Relaxed structures: P42/nmc ZrO2(101) on Fm-3m Cs2SnCl6(111)

2 cells of ZrO2(101) on 1 of Cs2SnCl6(111), with [010] along [10-1]; the film is strained by +1.1% and −0.4% in the plane and +0.0% along its normal. The learned potential PET-MAD placed the film on the substrate, for up to three pairs of terminations. DFT then relaxed up to 6 Å on each side of the interface, with the rest of the substrate held and the rest of the film rigid, and the same atoms of each slab alone.

The interface (24 Cl, 8 Cs, 56 O, 4 Sn and 28 Zr atoms), relaxed in r2SCAN+rVV10:
120
Lattice="7.2744 0 0 -3.6372 6.2998 0 0 0 56" pbc="T T F"
Cl 1.733 1.007 6.738
Cl 5.534 1.004 6.74
Cs -0.001 4.2 6.724
Cl 3.634 4.295 6.736
Sn 7.271 0.001 8.137
Cl -0.002 1.998 9.571
Cl -1.909 5.303 9.57
Cl 1.906 5.302 9.57
Cs 3.64 2.105 9.67
Cs 0 0 12.641
Cl 3.637 0.098 12.711
Cl 1.904 3.101 12.711
Cl 5.371 3.101 12.711
Sn 3.637 2.1 14.126
Cl 1.904 1.099 15.542
Cl 5.371 1.099 15.542
Cl 3.637 4.102 15.542
Cs 0 4.2 15.611
Cs 3.637 2.1 18.581
Cl 0 2.198 18.65
Cl -1.734 5.201 18.65
Cl 1.734 5.201 18.65
Sn 0 4.2 20.066
Cl -1.734 3.199 21.481
Cl 1.734 3.199 21.481
Cl 0 6.202 21.481
Cs 0 0 21.551
Cs -0.015 4.21 24.512
Cl 1.71 0.96 24.588
Cl 5.546 0.988 24.616
Cl 3.586 4.338 24.621
Sn -0.007 0.019 26.088
Cs 3.621 2.108 27.255
Cl 0.039 2.106 27.359
Cl -1.911 5.255 27.444
Cl 1.884 5.346 27.52
O 3.373 0.499 29.739
O 0.053 0.309 30.021
O -1.725 3.064 30.046
O 1.911 3.195 30.11
Zr 0.065 2.268 30.656
Zr -1.641 5.569 30.725
Zr 3.739 2.21 30.821
Zr 2.087 5.316 30.807
O 0.119 4.654 31.307
O 3.821 4.458 31.37
O 5.336 0.918 31.606
O 1.918 1.062 31.698
O -0.049 2.428 32.696
O 3.728 2.401 32.892
O 1.98 5.108 33.016
O -1.693 5.182 33.059
Zr 0.123 4.285 33.627
Zr 1.962 1.123 33.728
Zr 5.562 1.149 33.651
Zr 3.813 4.307 33.654
O 0.104 0.308 34.247
O 3.765 0.25 34.26
O -1.704 3.031 34.548
O 1.823 3.01 34.541
O 0.094 4.453 35.719
O 3.731 4.453 35.719
O 1.919 0.854 36.025
O 5.556 0.854 36.025
Zr 0.099 0.022 36.608
Zr 3.736 0.022 36.608
Zr -1.721 3.161 36.61
Zr 1.916 3.161 36.61
O 0.096 2.328 37.197
O 3.733 2.328 37.197
O -1.719 5.029 37.501
O 1.918 5.029 37.501
O 0.094 0.19 38.675
O 3.731 0.19 38.675
O 1.919 2.892 38.981
O 5.556 2.892 38.981
Zr 0.099 2.06 39.565
Zr 3.736 2.06 39.565
Zr -1.721 5.199 39.566
Zr 1.916 5.199 39.566
O 0.096 4.365 40.153
O 3.733 4.365 40.153
O 1.918 0.766 40.457
O 5.556 0.766 40.457
O 0.094 2.228 41.632
O 3.731 2.228 41.632
O -1.718 4.929 41.938
O 1.919 4.929 41.938
Zr 1.916 0.936 42.523
Zr 5.553 0.936 42.523
Zr 0.099 4.097 42.521
Zr 3.736 4.097 42.521
O 0.096 0.103 43.11
O 3.733 0.103 43.11
O 1.918 2.804 43.414
O 5.555 2.804 43.414
O 0.1 4.236 44.587
O 3.737 4.236 44.587
O 1.916 0.664 44.872
O 5.553 0.664 44.872
Zr 0.097 6.114 45.438
Zr 3.734 6.114 45.438
Zr -1.719 2.984 45.494
Zr 1.919 2.984 45.494
O 0.101 2.114 46.079
O 3.738 2.114 46.079
O -1.719 4.856 46.352
O 1.918 4.856 46.352
O -3.538 6.266 47.488
O 0.099 6.266 47.488
O 1.916 2.667 47.734
O 5.554 2.667 47.734
Zr 0.098 1.838 48.308
Zr 3.735 1.838 48.308
Zr -1.717 5.07 48.429
Zr 1.92 5.07 48.429
O 0.101 4.105 49.018
O 3.738 4.105 49.018
O 1.919 0.627 49.264
O 5.556 0.627 49.264

The strained slab of P42/nmc ZrO2(101) alone (56 O and 28 Zr atoms), relaxed in r2SCAN+rVV10:
84
Lattice="7.2744 0 0 -3.6372 6.2998 0 0 0 33.6" pbc="T T F"
O 3.473 0.385 7.086
O -0.029 0.317 7.169
O -1.709 3.143 7.376
O 1.905 3.18 7.402
Zr 0.058 2.193 7.977
Zr 3.711 2.18 7.991
Zr -1.611 5.447 8.076
Zr 2.064 5.356 8.108
O 3.801 4.533 8.673
O 0.142 4.62 8.666
O 1.841 1.006 8.933
O 5.431 0.963 8.886
O -0.001 2.407 10.03
O 3.69 2.387 10.074
O 1.968 5.134 10.325
O -1.689 5.154 10.342
Zr 5.562 1.134 10.943
Zr 0.136 4.278 10.915
Zr 3.791 4.265 10.924
Zr 1.937 1.124 10.975
O 0.103 0.292 11.531
O 3.749 0.268 11.533
O 1.867 3.009 11.815
O 5.525 3.012 11.82
O 0.087 4.443 12.996
O 3.724 4.443 12.996
O 1.912 0.844 13.302
O 5.55 0.844 13.302
Zr 0.092 0.012 13.885
Zr 3.73 0.012 13.885
Zr -1.728 3.151 13.887
Zr 1.909 3.151 13.887
O 0.09 2.318 14.474
O 3.727 2.318 14.474
O -1.725 5.019 14.778
O 1.912 5.019 14.778
O 0.087 0.18 15.952
O 3.724 0.18 15.952
O 1.912 2.882 16.258
O 5.55 2.882 16.258
Zr 0.092 2.05 16.842
Zr 3.73 2.05 16.842
Zr -1.728 5.189 16.844
Zr 1.909 5.189 16.844
O 0.09 4.355 17.43
O 3.727 4.355 17.43
O 1.912 0.756 17.734
O 5.549 0.756 17.734
O 0.087 2.218 18.909
O 3.724 2.218 18.909
O -1.725 4.919 19.215
O 1.912 4.919 19.215
Zr 1.909 0.926 19.8
Zr 5.547 0.926 19.8
Zr 0.092 4.087 19.799
Zr 3.73 4.087 19.799
O 0.09 0.093 20.387
O 3.727 0.093 20.387
O 1.912 2.794 20.691
O 5.549 2.794 20.691
O 0.093 4.226 21.864
O 3.731 4.226 21.864
O 1.91 0.654 22.149
O 5.547 0.654 22.149
Zr 0.091 6.104 22.716
Zr 3.728 6.104 22.716
Zr 1.912 2.974 22.771
Zr 5.55 2.974 22.771
O 0.094 2.104 23.356
O 3.731 2.104 23.356
O -1.725 4.846 23.629
O 1.912 4.846 23.629
O -3.544 6.256 24.765
O 0.093 6.256 24.765
O 1.91 2.657 25.011
O 5.547 2.657 25.011
Zr 0.091 1.828 25.585
Zr 3.729 1.828 25.585
Zr -1.724 5.06 25.706
Zr 1.914 5.06 25.706
O 0.094 4.095 26.295
O 3.731 4.095 26.295
O 1.912 0.618 26.541
O 5.55 0.618 26.541
